Relaxed point defects in TeBa5Ag2P2O14 (R-3m)

Each is one defect in a periodic cell, named by the atoms that it adds and removes. Nearby atoms may have rearranged, and its site needn't be the most stable one. Unless it was free, the lattice is the bulk crystal's, which may come from another functional.

O in place of one P atom (Ag6Ba15O43P5Te3, charge -3, atomic moments summing to 1.9 μB), loosely relaxed in r2SCAN:
72
Lattice="0 -10.1524 0 -8.7922 -5.0762 0 0 3.3841 -12.3816" pbc="T T T"
Te -0.003 -6.742 -12.35
O -7.218 -7.548 -11.354
O -5.851 -5.181 -11.37
O -1.606 -2.518 -11.355
O -2.904 -0.109 -11.372
O -8.765 -10.241 -11.26
Ba -5.851 -10.132 -11.29
O -4.52 -7.525 -11.255
O -1.389 -7.48 -11.271
Ba -2.946 -5.055 -11.29
O -7.432 -2.444 -11.271
O -4.313 -2.415 -11.279
Ba -0.001 0.005 -10.85
Ag -3.128 -8.361 -9.847
Ag -0.001 -3.577 -9.834
Ag -5.66 -3.269 -9.826
Ba -2.678 -1.552 -8.854
Ba -0.003 -7.056 -8.805
Ba -6.101 -6.62 -8.844
O -8.789 -6.901 -8.738
O -7.199 -4.171 -8.75
O -1.597 0.914 -8.746
O -4.512 -9.65 -8.187
O -6.993 -9.265 -8.2
O -2.747 -6.517 -8.163
O -1.798 -4.193 -8.216
O -4.284 -4.531 -8.123
O -6.083 -1.452 -8.115
P -5.863 -10.153 -7.626
P -2.924 -5.077 -7.626
O -0.005 -0.006 -7.04
Ba -2.458 -8.748 -6.358
Ba -6.344 -3.678 -6.353
Ba -8.784 -7.93 -6.343
O -6.152 -6.617 -6.153
O -2.632 -1.527 -6.153
O -5.864 -10.09 -6.11
O -0.012 -7.108 -6.134
O -2.861 -5.061 -6.11
O -8.779 -5.094 -5.636
P -5.837 -6.792 -4.669
P -2.931 -1.714 -4.667
P -8.783 -11.829 -4.649
O -8.774 -10.314 -4.393
O -4.508 -7.541 -4.439
O -4.257 -2.461 -4.426
O -7.526 -12.463 -3.987
O -3.001 -10.476 -3.972
O -6.986 -7.57 -3.975
O -1.23 -7.382 -3.951
O -5.753 -5.398 -3.986
O -1.773 -2.498 -3.992
Ba -5.84 -10.166 -3.595
Ba -2.942 -5.086 -3.601
Ba -0.008 0.045 -3.273
Ag -3.015 -8.413 -2.657
Ag -5.79 -3.346 -2.657
Ag -8.789 -8.492 -2.588
O -7.155 -9.41 -1.261
O -1.613 -4.375 -1.256
O -4.328 -4.291 -1.152
Ba -8.785 -11.797 -1.055
O -5.782 -11.76 -1.124
O -4.434 -9.414 -1.137
O -1.353 -9.291 -1.086
Ba -5.921 -6.771 -1.053
O -3.057 -6.679 -1.132
O -7.423 -4.255 -1.089
Ba -2.884 -1.701 -1.052
O -0.027 -1.539 -1.105
Te -5.851 -10.153 -0.061
Te -2.946 -5.077 -0.062

O in place of one P atom (Ag6Ba15O43P5Te3, charge -2, atomic moments summing to 0.9 μB), loosely relaxed in r2SCAN:
72
Lattice="0 -10.1524 0 -8.7922 -5.0762 0 0 3.3841 -12.3816" pbc="T T T"
Te -0.004 -6.749 -12.347
O -8.754 -10.245 -11.251
Ba -5.855 -10.131 -11.289
O -7.229 -7.525 -11.326
O -1.397 -7.483 -11.251
O -5.828 -5.177 -11.335
Ba -2.945 -5.053 -11.288
O -7.441 -2.463 -11.253
O -1.594 -2.504 -11.316
O -2.881 -0.092 -11.324
O -4.525 -7.548 -11.229
O -4.303 -2.4 -11.237
Ba -8.782 -5.07 -10.882
Ag -3.081 -8.378 -9.877
Ag -0.001 -3.546 -9.844
Ag -5.702 -3.281 -9.828
Ba -8.783 -12.08 -8.788
Ba -6.08 -6.635 -8.834
Ba -2.704 -1.587 -8.822
O -7.214 -4.171 -8.705
O 0.001 -1.829 -8.697
O -1.616 0.935 -8.746
O -4.524 -9.568 -8.262
O -7.032 -9.334 -8.225
O -2.854 -6.559 -8.217
O -4.247 -4.463 -8.168
O -1.737 -4.303 -8.222
O -5.976 -1.461 -8.114
P -5.835 -10.141 -7.662
P -2.935 -5.112 -7.662
O -0.098 0.006 -7.133
Ba -2.578 -8.683 -6.322
Ba -8.779 -8.034 -6.314
Ba -6.255 -3.634 -6.315
O -0.014 -7.104 -6.15
O -6.136 -6.616 -6.16
O -2.645 -1.534 -6.162
O -5.799 -10.04 -6.146
O -2.898 -5.134 -6.143
O -8.757 -5.092 -5.761
P -8.79 -11.846 -4.661
P -5.849 -6.782 -4.668
P -2.926 -1.706 -4.671
O -8.781 -10.331 -4.383
O -4.529 -7.534 -4.396
O -4.246 -2.457 -4.397
O -7.53 -12.481 -4.004
O -2.987 -10.463 -3.988
O -7.016 -7.554 -3.995
O -1.242 -7.404 -3.976
O -5.776 -5.384 -3.991
O -1.758 -2.489 -4.009
Ba -5.842 -10.161 -3.605
Ba -2.941 -5.085 -3.603
Ba -0.005 0.029 -3.32
Ag -8.789 -8.501 -2.575
Ag -3.002 -8.412 -2.624
Ag -5.795 -3.346 -2.631
O -7.145 -9.382 -1.235
O -1.603 -4.364 -1.224
Ba -8.785 -11.796 -1.061
O -5.814 -11.75 -1.11
O -4.426 -9.426 -1.119
O -1.343 -9.297 -1.09
Ba -5.908 -6.768 -1.051
O -3.049 -6.665 -1.106
O -7.422 -4.278 -1.093
O -4.316 -4.266 -1.116
Ba -2.89 -1.699 -1.068
O -0.037 -1.538 -1.107
Te -5.849 -10.146 -0.04
Te -2.938 -5.066 -0.034

Ag in place of one O atom (Ag7Ba15O41P6Te3, charge +1), loosely relaxed in r2SCAN:
72
Lattice="0 -10.1524 0 -8.7922 -5.0762 0 0 3.3841 -12.3816" pbc="T T T"
Te -2.706 -1.698 -12.353
Ba -5.593 -10.144 -11.45
O -0.221 -4.934 -11.461
Ba -8.627 -4.799 -11.449
O -7.253 -7.526 -11.269
O -1.299 -7.462 -11.33
O -5.899 -5.134 -11.277
Ba -2.952 -5.109 -11.338
O -2.826 -0.04 -11.268
O -4.517 -7.469 -11.217
O -4.159 -2.497 -11.239
O -7.426 -2.166 -11.139
Ag -0.811 -2.466 -10.635
Ag -2.901 -8.443 -9.834
Ag -5.825 -3.3 -9.832
Ag -8.055 -9.432 -9.702
Ba -5.933 -6.734 -8.854
Ba -0.186 -7.053 -8.749
Ba -3.164 -1.632 -8.731
O -4.79 -9.456 -8.455
O -7.765 -4.45 -8.474
O -1.89 -4.302 -8.477
O -0.281 -1.531 -8.416
O -3.075 -6.524 -8.3
O -6.113 -1.416 -8.15
O -4.373 -4.37 -8.087
O -1.441 0.681 -8.009
O -7.2 -9.28 -7.814
P -0.138 -0.127 -7.761
P -3.024 -5.067 -7.745
P -5.906 -10.134 -7.613
O -8.611 -5.342 -6.277
O -8.562 -11.994 -6.21
Ba -3.257 -8.392 -6.164
O -5.631 -6.741 -6.167
O -2.758 -5.09 -6.239
Ba -6.151 -3.489 -6.18
Ba -0.399 -3.312 -6.204
O -2.78 -1.752 -6.161
O -5.517 -10.13 -6.148
P -5.953 -6.786 -4.676
P -0.051 -6.822 -4.716
P -3.05 -1.7 -4.661
O -7.261 -7.562 -4.375
O -1.383 -7.521 -4.34
O -4.38 -2.415 -4.311
O -0.105 -5.358 -4.217
O -3.097 -10.394 -4.144
O -6.085 -5.349 -4.101
O -7.697 -12.62 -3.948
O -4.789 -7.487 -3.917
O -1.894 -2.425 -3.911
Ba -0.04 -0.018 -3.586
Ba -5.885 -10.139 -3.54
Ba -2.882 -5.091 -3.526
Ag -2.9 -8.452 -2.597
Ag -8.69 -8.367 -2.636
Ag -5.709 -3.395 -2.59
Ba -8.664 -11.815 -1.313
O -1.288 -9.403 -1.263
O -7.195 -9.364 -1.167
O -1.432 -4.198 -1.185
O -5.765 -11.686 -1.128
O -4.486 -9.308 -1.097
Ba -5.699 -6.712 -1.089
O -2.727 -6.661 -1.143
O -8.539 -6.533 -1.115
O -4.113 -4.346 -1.109
O -7.344 -4.12 -1.102
Ba -2.846 -1.654 -1.095
Te -8.723 -15.084 -0.048
Te -5.857 -10.114 -0.006

Ag in place of one O atom (Ag7Ba15O41P6Te3, charge -1), relaxed in r2SCAN:
72
Lattice="0 -10.1524 0 -8.7922 -5.0762 0 0 3.3841 -12.3816" pbc="T T T"
O -7.361 -7.309 -11.456
O -8.782 -10.234 -11.4
Ba -5.921 -10.066 -11.449
Ba -2.981 -5.001 -11.356
Ba -0.018 0.092 -11.392
O -4.655 -7.586 -11.301
O -1.496 -7.414 -11.334
O -5.784 -5.102 -11.309
O -1.635 -2.551 -11.315
O -7.549 -2.497 -11.291
O -4.347 -2.306 -11.289
O -2.785 -0.075 -11.309
Ag 0 -3.317 -9.911
Ag -3.108 -8.422 -9.834
Ag -5.905 -3.07 -9.743
Ba -0.308 -6.811 -8.937
Ba -6.029 -6.617 -8.939
Ba -2.65 -1.788 -8.856
Ag -7.165 -9.516 -8.347
O -4.384 -4.598 -8.33
O -1.906 -4.572 -8.314
O -7.518 -4.307 -8.311
O -1.221 0.744 -8.326
O -4.112 -9.794 -8.234
O -3.099 -6.737 -7.997
O -8.754 -6.437 -7.833
O -5.163 -1.87 -7.845
P -3.142 -5.225 -7.669
P -8.767 -4.925 -7.622
P -5.298 -10.505 -7.486
O -5.83 -6.518 -6.239
O -0.145 -6.543 -6.223
O -3.127 -4.957 -6.158
Ba -0.428 -3.521 -6.168
Ba -2.811 -8.675 -6.127
O -8.774 -4.56 -6.136
Ba -5.872 -3.701 -6.128
O -2.529 -1.687 -6.078
O -5.055 -10.297 -5.984
P -5.911 -6.85 -4.758
P -0.024 -6.74 -4.714
P -2.886 -1.785 -4.599
O -7.17 -7.696 -4.453
O -7.513 -12.543 -4.299
O -4.651 -7.612 -4.267
O -4.227 -2.486 -4.29
O -1.227 -7.536 -4.137
O -0.032 -5.349 -4.024
O -2.862 -10.545 -3.926
O -5.991 -5.531 -3.924
O -1.781 -2.642 -3.912
Ba -5.888 -10.148 -3.586
Ba -2.991 -5.126 -3.506
Ba -0.006 0.016 -3.539
Ag -8.734 -8.388 -2.627
Ag -2.997 -8.394 -2.634
Ag -5.872 -3.31 -2.64
O -1.345 -9.272 -1.257
O -7.101 -9.112 -1.259
O -5.995 -11.626 -1.216
O -1.528 -4.374 -1.17
O -7.413 -4.346 -1.208
O -4.237 -4.144 -1.171
O -0.13 -1.536 -1.153
O -4.424 -9.411 -1.146
Ba -5.878 -6.67 -1.062
Ba -0.044 -6.716 -1.142
O -3.081 -6.598 -1.139
Ba -2.951 -1.639 -1.109
Te -0.058 -10.105 -0.076
Te -5.887 -10.042 -0.082
Te -2.936 -5.017 -0.027

Ag in place of one Ba atom (Ag7Ba14O42P6Te3, charge -1), loosely relaxed in r2SCAN:
72
Lattice="0 -10.1524 0 -8.7922 -5.0762 0 0 3.3841 -12.3816" pbc="T T T"
Te -3.037 -1.738 -12.358
Te -5.992 -6.8 -12.341
O -0.352 -5.131 -11.523
O -1.487 -7.623 -11.356
Ba -5.96 -10.188 -11.294
Ba -3.061 -5.104 -11.292
Ba -0.121 -0.055 -11.291
O -7.303 -7.647 -11.222
O -4.581 -7.509 -11.225
O -6.065 -5.209 -11.228
O -4.36 -2.587 -11.239
O -1.634 -2.444 -11.245
O -7.584 -2.298 -11.2
O -3.121 -0.154 -11.248
Ag -3.02 -8.476 -9.761
Ag -6.13 -3.271 -9.719
Ag -8.769 -9.245 -9.623
Ag -0.246 -7.066 -9.186
Ba -5.864 -6.714 -8.815
Ba -2.805 -1.705 -8.832
O -0.995 0.773 -8.505
O -6.806 -9.252 -8.373
O -2.628 -6.37 -8.44
O -5.511 -1.279 -8.405
O -4.097 -4.341 -8.3
O -8.692 -6.53 -8.169
O -7.296 -4.454 -8.023
O -1.626 -4.08 -7.992
O -4.36 -9.269 -7.891
P -5.672 -10.071 -7.692
P -8.686 -5.056 -7.698
P -2.829 -5.017 -7.707
O -6.005 -10.276 -6.213
Ba -8.482 -8.557 -6.209
Ba -2.497 -8.214 -6.25
O -6.095 -6.944 -6.167
O -0.061 -6.706 -6.176
O -2.988 -5.26 -6.207
Ba -5.704 -3.14 -6.247
O -3.181 -1.836 -6.195
O -0.201 0.145 -6.208
P -8.678 -11.787 -4.666
P -5.789 -6.76 -4.688
P -2.872 -1.674 -4.713
O -2.802 -10.335 -4.3
O -4.44 -7.425 -4.297
O -5.731 -5.255 -4.307
O -1.529 -2.365 -4.345
O -7.377 -12.519 -4.234
O -8.606 -10.337 -4.107
O -1.082 -7.421 -3.968
O -6.92 -7.435 -3.854
O -4.012 -2.352 -3.889
Ba -8.782 -5.097 -3.578
Ba -5.818 -10.138 -3.505
Ba -2.959 -5.067 -3.536
Ag -3.039 -8.485 -2.604
Ag -5.948 -3.431 -2.585
Ag -0.125 -3.384 -2.583
O -1.491 -9.601 -1.322
O -7.571 -4.276 -1.156
O -5.886 -11.74 -1.105
O -7.352 -9.457 -1.115
O -4.649 -9.327 -1.076
O -8.729 -6.727 -1.08
O -2.952 -6.675 -1.125
Ba -0.096 -6.743 -1.084
O -4.433 -4.406 -1.114
O -1.727 -4.251 -1.11
Ba -5.966 -6.809 -1.015
Ba -3.072 -1.747 -1.046
Te -0.144 -10.181 -0.071

Ba in place of one O atom (Ag6Ba16O41P6Te3, charge +2), loosely relaxed in r2SCAN:
72
Lattice="0 -10.1524 0 -8.7922 -5.0762 0 0 3.3841 -12.3816" pbc="T T T"
Te -8.784 -1.824 -12.181
Ba -8.784 -5.275 -11.405
Ba -5.822 -10.271 -11.297
O -7.176 -7.718 -11.326
O -4.47 -7.689 -11.292
O -5.824 -5.347 -11.31
Ba -2.961 -5.197 -11.294
O -1.62 -2.669 -11.33
O -4.325 -2.594 -11.298
O -2.929 -0.273 -11.316
O -8.758 -10.381 -11.145
O -1.364 -7.628 -11.079
O -7.431 -2.592 -11.085
Ag -2.873 -8.636 -9.752
Ag -5.911 -3.559 -9.751
Ag 0.001 -3.534 -9.814
Ba -5.892 -6.806 -8.981
Ba -2.926 -1.734 -8.988
O -0.059 -1.383 -9.027
Ba -8.788 -11.856 -8.796
O -4.674 -9.262 -8.335
O -3.052 -6.438 -8.32
O -4.154 -4.173 -8.301
O -5.793 -1.365 -8.312
O -7.157 -9.419 -8.108
O -7.582 -4.416 -8.105
O -1.666 -4.354 -8.142
O -1.288 0.66 -8.05
P -0.034 -0.326 -7.901
P -5.829 -10.09 -7.712
P -2.989 -5.015 -7.713
Ba -0.031 -3.262 -6.296
O -8.786 -11.548 -6.15
O -5.627 -10.153 -6.192
Ba -3.469 -8.087 -6.213
O -5.951 -6.868 -6.246
O -3.147 -5.078 -6.188
Ba -5.306 -2.974 -6.187
O -2.826 -1.8 -6.229
Ba -8.762 -3.927 -5.629
P -6.061 -6.55 -4.755
P -2.719 -1.466 -4.74
P -8.784 -11.418 -4.614
O -2.375 -10.095 -4.541
O -6.383 -5.022 -4.541
O -0.002 -4.879 -4.212
O -7.525 -12.147 -4.07
O -7.216 -7.36 -4.125
O -1.236 -7.09 -4.064
O -1.582 -2.289 -4.097
O -4.759 -6.948 -4.025
O -4.03 -1.836 -4.013
Ba -5.867 -10.024 -3.493
Ba -2.917 -4.979 -3.494
Ba -8.787 -5.506 -2.967
Ag -2.831 -8.609 -2.601
Ag -5.941 -3.528 -2.599
Ag -8.783 -8.561 -2.43
O -5.811 -11.864 -1.191
O -7.177 -9.518 -1.166
O -4.459 -9.498 -1.178
O -2.997 -6.789 -1.2
O -1.59 -4.47 -1.168
O -4.306 -4.401 -1.185
Ba -8.782 -12.002 -1.019
O -1.342 -9.52 -0.975
Ba -5.81 -6.913 -0.977
O -7.421 -4.475 -0.98
Ba -2.969 -1.835 -0.984
O -0.019 -1.741 -0.903
Te -2.958 -5.235 -0.053
Te -5.823 -10.307 -0.049

Ba in place of one O atom (Ag6Ba16O41P6Te3, charge +3, atomic moments summing to 0.6 μB), loosely relaxed in r2SCAN:
72
Lattice="0 -10.1524 0 -8.7922 -5.0762 0 0 3.3841 -12.3816" pbc="T T T"
Te -8.786 -1.839 -12.147
Ba -8.784 -5.305 -11.419
Ba -5.823 -10.264 -11.31
O -7.193 -7.684 -11.32
O -4.487 -7.707 -11.31
O -5.807 -5.348 -11.308
Ba -2.962 -5.195 -11.305
O -1.627 -2.672 -11.317
O -4.33 -2.567 -11.31
O -2.897 -0.271 -11.314
O -8.703 -10.386 -11.138
O -1.383 -7.591 -11.033
O -7.466 -2.652 -11.042
Ag -0.003 -3.537 -9.858
Ag -2.924 -8.615 -9.789
Ag -5.862 -3.537 -9.784
Ba -5.839 -6.834 -8.991
Ba -2.981 -1.761 -8.998
O -0.061 -1.47 -8.887
Ba -8.788 -11.781 -8.788
O -4.643 -9.293 -8.324
O -3.045 -6.454 -8.287
O -4.189 -4.206 -8.288
O -5.803 -1.379 -8.279
O -1.69 -4.341 -8.173
O -7.139 -9.407 -8.129
O -7.566 -4.426 -8.14
P -0.045 -0.21 -8.055
O -1.311 0.661 -8.089
P -5.823 -10.092 -7.705
P -2.997 -5.019 -7.709
O -6.015 -6.809 -6.269
Ba -0.039 -3.335 -6.279
O -5.644 -10.127 -6.182
Ba -3.509 -8.067 -6.167
O -3.122 -5.048 -6.18
O -2.746 -1.757 -6.25
O -0.005 -6.515 -6.144
Ba -5.258 -2.952 -6.138
Ba -8.745 -3.979 -5.615
P -6.104 -6.527 -4.767
P -2.665 -1.441 -4.752
P -8.788 -11.461 -4.606
O -2.317 -10.07 -4.552
O -6.413 -4.997 -4.536
O -7.266 -7.337 -4.155
O -0.007 -4.927 -4.193
O -7.526 -12.204 -4.087
O -1.234 -7.151 -4.068
O -1.536 -2.272 -4.11
O -4.802 -6.935 -4.047
O -3.984 -1.798 -4.037
Ba -5.876 -10.035 -3.49
Ba -2.916 -4.995 -3.486
Ba -8.786 -5.48 -2.937
Ag -2.827 -8.622 -2.587
Ag -5.943 -3.545 -2.582
Ag -8.784 -8.543 -2.448
O -5.858 -11.855 -1.204
O -7.177 -9.48 -1.16
O -4.459 -9.507 -1.188
O -3.002 -6.783 -1.202
O -1.564 -4.482 -1.165
O -4.283 -4.372 -1.188
Ba -8.783 -12.01 -1.021
Ba -5.796 -6.913 -0.99
Ba -2.982 -1.831 -1
O -1.327 -9.505 -0.942
O -7.397 -4.532 -0.945
O -0.067 -1.75 -0.869
Te -5.83 -10.302 -0.058
Te -2.948 -5.228 -0.059

Ba in place of one Ag atom (Ag5Ba16O42P6Te3, charge +1), loosely relaxed in r2SCAN:
72
Lattice="0 -10.1524 0 -8.7922 -5.0762 0 0 3.3841 -12.3816" pbc="T T T"
Ba -5.814 -10.18 -11.417
Ba -2.984 -5.109 -11.416
Ba -0.009 0.057 -11.408
O -1.355 -7.577 -11.289
O -7.186 -7.548 -11.289
O -4.49 -7.532 -11.286
O -5.865 -5.198 -11.29
O -0.014 -5.236 -11.288
O -7.437 -2.482 -11.288
O -4.298 -2.481 -11.289
O -1.602 -2.454 -11.285
O -2.961 -0.124 -11.287
Ag -2.934 -8.461 -9.831
Ag -5.869 -3.391 -9.83
Ba -0.001 -3.389 -9.702
Ba -0.001 -6.908 -8.829
Ba -5.74 -6.707 -8.826
Ba -3.049 -1.625 -8.829
O -4.552 -9.454 -8.215
O -2.974 -6.552 -8.218
O -8.773 -6.453 -8.161
O -4.241 -4.382 -8.214
O -7.536 -4.279 -8.198
O -5.809 -1.478 -8.224
O -1.257 0.779 -8.215
O -7.057 -9.46 -8.141
O -1.737 -4.375 -8.138
P -5.792 -10.191 -7.639
P -2.998 -5.112 -7.637
P -8.791 -5 -7.637
Ba -2.927 -8.457 -6.156
O -5.894 -6.8 -6.215
O -0.001 -6.737 -6.215
Ba -5.85 -3.379 -6.154
O -2.883 -1.729 -6.213
O -5.746 -10.222 -6.122
O -3.042 -5.138 -6.12
Ba -0.001 -3.369 -6.072
O -0.01 0.101 -6.119
P -8.789 -11.833 -4.693
P -5.869 -6.779 -4.691
P -2.913 -1.703 -4.69
O -7.534 -12.557 -4.14
O -8.785 -10.384 -4.131
O -2.913 -10.403 -4.149
O -7.123 -7.502 -4.124
O -4.613 -7.503 -4.14
O -1.25 -7.477 -4.132
O -5.871 -5.328 -4.145
O -4.17 -2.424 -4.138
O -1.66 -2.424 -4.119
Ba -5.84 -10.155 -3.531
Ba -2.955 -5.081 -3.528
Ba 0 0.003 -3.528
Ag -8.791 -8.478 -2.588
Ag -2.923 -8.462 -2.614
Ag -5.87 -3.385 -2.615
O -4.507 -9.354 -1.163
Ba -0.001 -6.77 -1.194
O -8.785 -6.652 -1.159
O -4.306 -4.302 -1.163
O -5.854 -11.722 -1.143
O -7.226 -9.385 -1.138
O -1.364 -9.377 -1.145
Ba -5.866 -6.773 -1.117
O -2.924 -6.645 -1.14
O -7.446 -4.281 -1.139
O -1.584 -4.289 -1.137
Ba -2.932 -1.698 -1.11
Te -5.848 -10.148 -0.034
Te -2.951 -5.069 -0.032
Te -0.006 -0.018 -0.034

Te in place of one O atom (Ag6Ba15O41P6Te4, charge +2), loosely relaxed in r2SCAN:
72
Lattice="0 -10.1524 0 -8.7922 -5.0762 0 0 3.3841 -12.3816" pbc="T T T"
Te -8.751 -11.835 -12.181
Ba -8.732 -5.128 -11.524
Ba -5.793 -10.143 -11.289
O -7.091 -7.667 -11.321
O -4.403 -7.442 -11.282
O -5.946 -5.224 -11.344
Ba -2.926 -5.07 -11.33
O -4.214 -2.553 -11.3
O -1.524 -2.387 -11.266
O -3.025 -0.135 -11.343
O -1.263 -7.664 -11.127
O -0.151 -5.199 -11.074
O -7.364 -2.313 -11.025
Ag -5.798 -3.378 -9.855
Ag -2.92 -8.495 -9.78
Ag -8.787 -8.416 -9.819
O -1.056 0.287 -9.126
Ba -5.754 -6.762 -9.024
Ba -2.985 -1.732 -8.933
Ba -0.019 -6.718 -8.771
O -7.464 -4.332 -8.374
O -4.131 -4.321 -8.387
O -7.152 -9.609 -8.325
O -4.654 -9.328 -8.318
O -8.435 -6.662 -8.269
O -2.868 -6.485 -8.264
P -8.715 -5.172 -8.212
O -1.649 -4.297 -7.971
O -5.658 -1.451 -7.944
P -5.841 -10.1 -7.666
P -2.956 -5.05 -7.674
Ba -5.819 -3.582 -6.266
O -5.882 -9.764 -6.171
Ba -8.574 -8.376 -6.216
O -3.271 -5.143 -6.178
O -8.578 -12.673 -6.069
Ba -3.664 -7.997 -6.087
O -6.068 -6.595 -6.071
O -2.125 -1.366 -6.145
Te -0.869 0.504 -6.059
O -4.086 -2.331 -4.779
O -8.763 -10.486 -4.73
P -0.068 -6.929 -4.655
P -2.803 -1.516 -4.704
P -6.117 -6.565 -4.532
O -3.109 -10.245 -4.206
O -1.486 -7.343 -4.222
O -6.146 -5.098 -4.052
O -7.388 -7.286 -4.038
O -4.894 -7.255 -3.894
O -1.779 -2.217 -3.797
O -7.802 -12.542 -3.681
Ba -5.869 -10.236 -3.542
Ba -2.894 -4.982 -3.526
Ba -8.731 -5.069 -3.045
Ag -8.746 -8.506 -2.573
Ag -2.835 -8.487 -2.56
Ag -5.815 -3.366 -2.525
O -7.207 -9.566 -1.253
O -5.619 -11.764 -1.161
O -4.509 -9.293 -1.193
O -4.284 -4.419 -1.214
O -1.574 -4.24 -1.197
O -2.786 -6.668 -1.146
Ba -8.77 -11.904 -0.979
O -1.36 -9.457 -0.954
Ba -5.788 -6.778 -1.036
O -8.588 -6.619 -0.96
Ba -2.841 -1.679 -0.986
O -7.437 -4.174 -0.894
Te -5.795 -10.178 -0.076
Te -2.9 -5.09 -0.055

Te in place of one O atom (Ag6Ba15O41P6Te4, charge +1, atomic moments summing to 0.7 μB), loosely relaxed in r2SCAN:
72
Lattice="0 -10.1524 0 -8.7922 -5.0762 0 0 3.3841 -12.3816" pbc="T T T"
Te -8.75 -11.825 -12.221
Ba -8.713 -5.122 -11.546
Ba -5.798 -10.134 -11.299
O -7.098 -7.624 -11.309
O -4.398 -7.462 -11.263
O -5.883 -5.21 -11.334
Ba -2.902 -5.071 -11.329
O -4.215 -2.562 -11.278
O -1.519 -2.399 -11.267
O -3.033 -0.132 -11.321
O -1.294 -7.625 -11.183
O -0.094 -5.189 -11.114
O -7.369 -2.367 -11.097
Ag -2.883 -8.51 -9.774
Ag -8.78 -8.423 -9.834
Ag -5.787 -3.365 -9.848
O -0.979 0.264 -9.171
Ba -5.739 -6.789 -8.979
Ba -2.97 -1.728 -8.893
Ba -0.002 -6.73 -8.799
O -7.364 -4.45 -8.446
O -7.151 -9.566 -8.311
O -4.643 -9.367 -8.31
O -8.435 -6.735 -8.279
O -2.916 -6.52 -8.257
O -4.148 -4.332 -8.328
P -8.659 -5.229 -8.232
O -1.645 -4.365 -8.077
O -5.718 -1.462 -8.025
P -5.854 -10.117 -7.675
P -2.952 -5.077 -7.677
O -5.869 -9.849 -6.168
Ba -8.721 -8.466 -6.192
O -3.157 -5.138 -6.163
Ba -5.829 -3.483 -6.227
O -2.592 -1.773 -6.165
Te -0.706 0.501 -6.151
O -8.467 -11.953 -6.094
Ba -3.59 -8.079 -6.073
O -5.975 -6.625 -6.121
P -2.943 -1.618 -4.672
P -0.053 -6.726 -4.608
P -6.082 -6.599 -4.589
O -4.264 -2.373 -4.357
O -3.145 -10.283 -4.28
O -1.454 -7.31 -4.295
O -0.075 -5.22 -4.238
O -7.37 -7.306 -4.126
O -6.106 -5.138 -4.089
O -4.881 -7.306 -3.912
O -1.816 -2.224 -3.802
O -7.789 -12.507 -3.724
Ba -5.866 -10.203 -3.521
Ba -2.914 -4.992 -3.507
Ba -8.718 -5.071 -3.111
Ag -8.753 -8.475 -2.575
Ag -2.814 -8.485 -2.61
Ag -5.8 -3.356 -2.555
O -7.162 -9.5 -1.229
O -4.459 -9.32 -1.179
O -4.302 -4.418 -1.173
O -1.592 -4.24 -1.172
O -5.659 -11.756 -1.135
O -2.804 -6.665 -1.143
Ba -8.746 -11.863 -1.009
O -1.34 -9.416 -1.005
Ba -5.775 -6.783 -1.046
O -8.623 -6.608 -1.013
Ba -2.868 -1.689 -1.009
O -7.422 -4.188 -0.945
Te -5.774 -10.169 -0.056
Te -2.904 -5.09 -0.028

Te in place of one Ag atom (Ag5Ba15O42P6Te4, charge +3), relaxed in r2SCAN:
72
Lattice="0 -10.1524 0 -8.7922 -5.0762 0 0 3.3841 -12.3816" pbc="T T T"
Ba -5.774 -10.205 -11.285
O -1.349 -7.457 -11.252
Ba -3.021 -5.127 -11.287
Ba -0.004 0.098 -11.29
O -4.599 -7.586 -11.237
O -5.956 -5.261 -11.244
O -4.189 -2.521 -11.242
O -7.45 -2.38 -11.247
O -2.846 -0.187 -11.248
O -7.385 -7.662 -11.075
O -0.002 -5.006 -11.072
O -1.398 -2.574 -11.083
Te -0.001 -3.385 -10.076
Ag -2.931 -8.458 -9.825
Ag -5.87 -3.386 -9.826
Ba 0.001 -6.846 -8.779
Ba -5.799 -6.733 -8.757
Ba -2.996 -1.654 -8.762
O -7.095 -9.441 -8.351
O -1.704 -4.356 -8.355
O -0.002 -1.418 -8.383
O -4.584 -9.436 -8.264
O -2.947 -6.538 -8.26
O -4.214 -4.362 -8.27
O -5.841 -1.465 -8.263
O -1.262 0.752 -8.258
O -7.534 -4.325 -8.244
P -5.855 -10.157 -7.734
P -2.94 -5.076 -7.736
P -0.004 0.003 -7.737
O -8.788 -11.882 -6.21
O -5.919 -10.116 -6.215
Ba -2.947 -8.461 -6.184
O -5.82 -6.769 -6.166
O -2.878 -5.029 -6.217
Ba -5.836 -3.381 -6.184
Ba -0.001 -3.367 -6.201
O -2.967 -1.692 -6.166
O -0.015 -0.112 -6.221
P -8.788 -11.85 -4.695
P -5.855 -6.773 -4.645
P -2.93 -1.695 -4.645
O -7.536 -12.569 -4.114
O -8.785 -10.395 -4.146
O -2.91 -10.396 -4.087
O -7.116 -7.509 -4.112
O -4.6 -7.49 -4.068
O -1.249 -7.489 -4.113
O -5.873 -5.322 -4.086
O -4.185 -2.409 -4.066
O -1.669 -2.433 -4.112
Ba -5.861 -10.146 -3.619
Ba -8.791 -5.094 -3.626
Ba -2.93 -5.071 -3.619
Ag -8.789 -8.474 -2.597
Ag -2.92 -8.465 -2.587
Ag -5.868 -3.388 -2.588
Ba -0.001 -6.774 -1.363
O 0 -1.539 -1.154
O -7.309 -9.439 -1.05
O -4.535 -9.376 -1.142
Ba -5.855 -6.771 -1.138
O -2.836 -6.685 -1.053
O -1.497 -4.352 -1.058
O -4.269 -4.31 -1.142
Ba -2.935 -1.693 -1.138
O -5.95 -11.761 -1.047
O -1.347 -9.264 -1.05
O -7.447 -4.188 -1.048
Te -5.861 -10.15 -0.042
Te -2.934 -5.077 -0.043
Te -0.001 -0.006 -0.048
